Relaxed structures from a DFT study of interstitial N in In2O3 (Ia-3)

They can include metastable forms, forms that only their symmetry keeps from distorting, and reference structures, such as a clean host or a free molecule. Many lattices were held, and may come from another functional. Learned potentials proposed many of the starting structures, and made any amorphous part.

A supercell with the defect (32 In, 1 N and 48 O atoms, charge +3), relaxed in r2SCAN:
81
Lattice="0 10.157 0 0 0 -10.157 -10.157 0 0" pbc="T T T"
In -10.152 0.193 -9.988
In -0.004 4.884 -9.989
In -2.748 7.403 -9.954
In -7.409 7.834 -9.956
O -6.53 1.328 -9.195
O -3.627 3.751 -9.194
O -8.7 6.339 -9.164
O -1.458 8.898 -9.16
O -1.03 1.532 -8.772
O -9.125 3.548 -8.772
O -1.372 6.089 -8.83
O -4.192 6.472 -8.757
O -5.965 8.763 -8.757
O -8.784 9.146 -8.829
O -3.76 0.98 -8.74
O -6.396 4.099 -8.741
In -5.078 2.54 -7.96
In 0 7.618 -7.961
In -7.264 0.006 -7.61
In -2.239 0.047 -7.579
In -7.917 5.033 -7.581
In -2.891 5.073 -7.61
In 0.001 2.539 -7.22
In -5.078 7.618 -7.2
O -8.818 0.95 -6.528
O -1.338 4.128 -6.528
O -6.415 6.042 -6.494
O -3.741 9.193 -6.494
O -6.043 1.425 -6.427
O -4.113 3.654 -6.426
O -9.198 6.51 -6.404
O -0.957 8.725 -6.402
O -1.429 1.351 -6.04
O -8.726 3.728 -6.04
O -3.648 6.408 -6.032
O -6.508 8.827 -6.032
In -5.059 0.018 -5.089
In -10.155 0.054 -5.103
In -7.588 2.204 -5.107
In -2.568 2.875 -5.107
In 0 5.025 -5.104
In -5.097 5.061 -5.089
In -7.567 7.262 -5.091
In -2.589 7.973 -5.091
O -3.633 1.338 -4.11
O -6.523 3.742 -4.111
O -1.501 6.361 -4.076
O -8.654 8.875 -4.075
O -9.163 1.446 -3.754
O -0.993 3.633 -3.754
O -6.368 0.987 -3.672
O -3.788 4.093 -3.672
O -8.809 6.023 -3.696
O -6.044 6.489 -3.719
O -4.112 8.747 -3.718
O -1.347 9.214 -3.696
In 0 7.618 -3.356
In -5.078 2.539 -2.901
In -7.876 0.098 -2.591
In -2.279 4.981 -2.591
In -2.882 0.021 -2.536
In -7.275 5.058 -2.537
In 0 2.539 -2.22
In -5.078 7.618 -2.211
O -1.325 0.98 -1.39
O -4.121 1.429 -1.353
O -6.034 3.649 -1.353
O -8.83 4.098 -1.39
O -3.553 6.122 -1.372
O -6.602 9.114 -1.372
O -0.531 6.711 -1.334
O -9.626 8.52 -1.331
O -8.729 1.27 -0.992
O -1.427 3.808 -0.992
O -6.418 6.387 -0.959
O -3.737 8.849 -0.959
N -0.003 7.616 -0.62
In -5.122 0.049 -0.013
In -2.579 2.208 -0.015
In -7.577 2.87 -0.016
In -5.033 5.03 -0.014

A supercell with the defect (32 In, 1 N and 48 O atoms, charge +3), relaxed in HSE06:
81
Lattice="0 10.157 0 0 0 -10.157 -10.157 0 0" pbc="T T T"
In -0.006 0.196 -9.989
In -10.151 4.882 -9.989
In -2.758 7.404 -9.944
In -7.398 7.832 -9.944
O -6.53 1.325 -9.188
O -3.627 3.754 -9.187
O -8.687 6.343 -9.15
O -1.47 8.893 -9.149
O -1.033 1.528 -8.777
O -9.123 3.551 -8.776
O -1.366 6.09 -8.841
O -4.189 6.471 -8.75
O -5.967 8.765 -8.75
O -8.79 9.146 -8.84
O -3.761 0.992 -8.736
O -6.395 4.087 -8.736
In -5.078 2.54 -7.952
In 0 7.618 -7.962
In -7.268 0.007 -7.608
In -2.243 0.043 -7.582
In -7.913 5.037 -7.582
In -2.888 5.071 -7.608
In 0 2.539 -7.228
In -5.078 7.618 -7.194
O -8.821 0.956 -6.53
O -1.336 4.122 -6.531
O -6.412 6.044 -6.488
O -3.744 9.192 -6.488
O -6.052 1.424 -6.422
O -4.105 3.655 -6.422
O -9.196 6.513 -6.402
O -0.96 8.722 -6.401
O -1.431 1.35 -6.053
O -8.725 3.728 -6.053
O -3.648 6.409 -6.036
O -6.508 8.827 -6.035
In -5.06 0.02 -5.085
In -0.001 0.059 -5.11
In -7.589 2.21 -5.107
In -2.567 2.868 -5.107
In -10.155 5.019 -5.11
In -5.096 5.059 -5.085
In -7.563 7.261 -5.094
In -2.594 7.975 -5.094
O -3.635 1.337 -4.103
O -6.522 3.742 -4.103
O -1.503 6.358 -4.073
O -8.654 8.877 -4.071
O -9.158 1.447 -3.758
O -0.998 3.631 -3.758
O -6.368 0.995 -3.672
O -3.788 4.085 -3.672
O -8.805 6.024 -3.712
O -6.047 6.487 -3.714
O -4.109 8.749 -3.713
O -1.352 9.212 -3.712
In 0.001 7.618 -3.394
In -5.078 2.54 -2.894
In -7.871 0.105 -2.593
In -2.284 4.974 -2.594
In -2.882 0.022 -2.536
In -7.275 5.057 -2.536
In 0 2.539 -2.224
In -5.078 7.618 -2.209
O -1.333 0.993 -1.39
O -8.824 4.084 -1.389
O -3.541 6.122 -1.362
O -0.447 6.683 -1.356
O -9.709 8.55 -1.354
O -6.614 9.114 -1.362
O -4.118 1.428 -1.348
O -6.038 3.65 -1.348
O -8.736 1.265 -0.998
O -1.42 3.813 -0.998
O -6.406 6.389 -0.959
O -3.749 8.846 -0.958
N -0.001 7.617 -0.663
In -5.12 0.052 -0.006
In -2.58 2.215 -0.013
In -7.576 2.864 -0.013
In -5.036 5.027 -0.006

A supercell with the defect (32 In, 1 N and 48 O atoms, charge +3), relaxed in PBEsol:
81
Lattice="0 10.157 0 0 0 -10.157 -10.157 0 0" pbc="T T T"
In -10.152 0.196 -9.989
In -0.006 4.881 -9.989
In -2.751 7.402 -9.948
In -7.406 7.834 -9.948
O -6.528 1.33 -9.191
O -3.629 3.749 -9.19
O -8.703 6.343 -9.16
O -1.456 8.894 -9.157
O -1.033 1.53 -8.773
O -9.122 3.55 -8.772
O -1.374 6.087 -8.832
O -4.196 6.468 -8.755
O -5.961 8.768 -8.754
O -8.783 9.149 -8.831
O -3.758 0.983 -8.743
O -6.398 4.097 -8.743
In -5.078 2.54 -7.96
In 0 7.618 -7.968
In -7.264 0.006 -7.609
In -2.237 0.045 -7.581
In -7.919 5.035 -7.582
In -2.892 5.072 -7.609
In -10.156 2.539 -7.22
In -5.078 7.618 -7.195
O -8.816 0.954 -6.526
O -1.339 4.123 -6.527
O -6.415 6.043 -6.492
O -3.741 9.193 -6.491
O -6.045 1.423 -6.427
O -4.111 3.656 -6.426
O -9.197 6.509 -6.408
O -0.958 8.726 -6.407
O -1.427 1.35 -6.043
O -8.727 3.729 -6.044
O -3.649 6.409 -6.034
O -6.507 8.827 -6.033
In -5.057 0.019 -5.088
In -10.153 0.051 -5.106
In -7.589 2.204 -5.107
In -2.567 2.874 -5.108
In -0.003 5.027 -5.107
In -5.098 5.06 -5.088
In -7.569 7.261 -5.093
In -2.587 7.975 -5.093
O -3.635 1.339 -4.107
O -6.522 3.74 -4.107
O -1.504 6.359 -4.077
O -8.652 8.877 -4.074
O -9.161 1.445 -3.754
O -0.994 3.635 -3.754
O -6.369 0.99 -3.677
O -3.787 4.09 -3.676
O -8.804 6.021 -3.709
O -6.046 6.486 -3.717
O -4.11 8.75 -3.716
O -1.351 9.215 -3.707
In 0.001 7.617 -3.357
In -5.078 2.54 -2.901
In -7.874 0.101 -2.59
In -2.281 4.98 -2.592
In -2.881 0.021 -2.537
In -7.276 5.058 -2.537
In 0 2.539 -2.219
In -5.078 7.618 -2.21
O -1.328 0.985 -1.389
O -4.121 1.426 -1.355
O -6.035 3.652 -1.355
O -8.828 4.093 -1.388
O -3.549 6.124 -1.366
O -6.606 9.112 -1.366
O -0.463 6.672 -1.341
O -9.693 8.557 -1.336
O -8.729 1.274 -0.995
O -1.428 3.804 -0.996
O -6.415 6.389 -0.962
O -3.74 8.847 -0.961
N -0.003 7.615 -0.622
In -5.122 0.05 -0.013
In -2.58 2.209 -0.017
In -7.576 2.871 -0.017
In -5.034 5.029 -0.014

A supercell with the defect (32 In, 1 N and 48 O atoms, charge +3), relaxed in RPBE:
81
Lattice="0 10.157 0 0 0 -10.157 -10.157 0 0" pbc="T T T"
In -10.136 0.201 -9.979
In -0.021 4.876 -9.979
In -2.746 7.399 -9.954
In -7.409 7.837 -9.955
O -6.54 1.326 -9.196
O -3.616 3.753 -9.196
O -8.703 6.332 -9.171
O -1.455 8.905 -9.169
O -1.03 1.546 -8.774
O -9.125 3.533 -8.773
O -1.376 6.087 -8.814
O -4.206 6.473 -8.762
O -5.95 8.763 -8.762
O -8.78 9.149 -8.812
O -3.763 0.974 -8.739
O -6.393 4.106 -8.739
In -5.078 2.54 -7.968
In 0 7.618 -7.962
In -7.257 0.005 -7.607
In -2.234 0.049 -7.581
In -7.922 5.032 -7.582
In -2.899 5.074 -7.607
In 0.001 2.539 -7.209
In -5.078 7.618 -7.195
O -8.821 0.946 -6.537
O -1.335 4.132 -6.537
O -6.414 6.04 -6.504
O -3.742 9.195 -6.505
O -6.036 1.433 -6.423
O -4.12 3.646 -6.422
O -9.201 6.519 -6.4
O -0.954 8.717 -6.398
O -1.436 1.344 -6.033
O -8.718 3.735 -6.033
O -3.641 6.403 -6.027
O -6.515 8.833 -6.027
In -10.149 0.048 -5.101
In -5.053 0.018 -5.09
In -7.587 2.199 -5.107
In -2.569 2.879 -5.108
In -0.006 5.03 -5.102
In -5.103 5.061 -5.089
In -7.572 7.26 -5.091
In -2.584 7.976 -5.091
O -3.62 1.334 -4.11
O -6.536 3.746 -4.11
O -1.514 6.358 -4.082
O -8.642 8.878 -4.08
O -9.163 1.455 -3.757
O -0.993 3.625 -3.757
O -6.361 0.98 -3.666
O -3.795 4.099 -3.666
O -8.817 6.015 -3.683
O -6.045 6.496 -3.724
O -4.111 8.739 -3.723
O -1.338 9.221 -3.682
In 0.001 7.617 -3.345
In -5.078 2.539 -2.906
In -7.876 0.094 -2.589
In -2.279 4.985 -2.59
In -2.877 0.02 -2.533
In -7.279 5.059 -2.533
In 0.001 2.539 -2.218
In -5.078 7.618 -2.21
O -1.309 0.969 -1.393
O -4.121 1.439 -1.353
O -6.035 3.639 -1.353
O -8.846 4.109 -1.392
O -3.566 6.122 -1.378
O -6.589 9.114 -1.377
O -0.595 6.74 -1.326
O -9.559 8.49 -1.323
O -8.713 1.269 -0.99
O -1.443 3.809 -0.991
O -6.434 6.382 -0.963
O -3.721 8.854 -0.963
N -0.001 7.616 -0.602
In -5.125 0.051 -0.023
In -2.578 2.203 -0.019
In -7.578 2.877 -0.019
In -5.03 5.028 -0.024
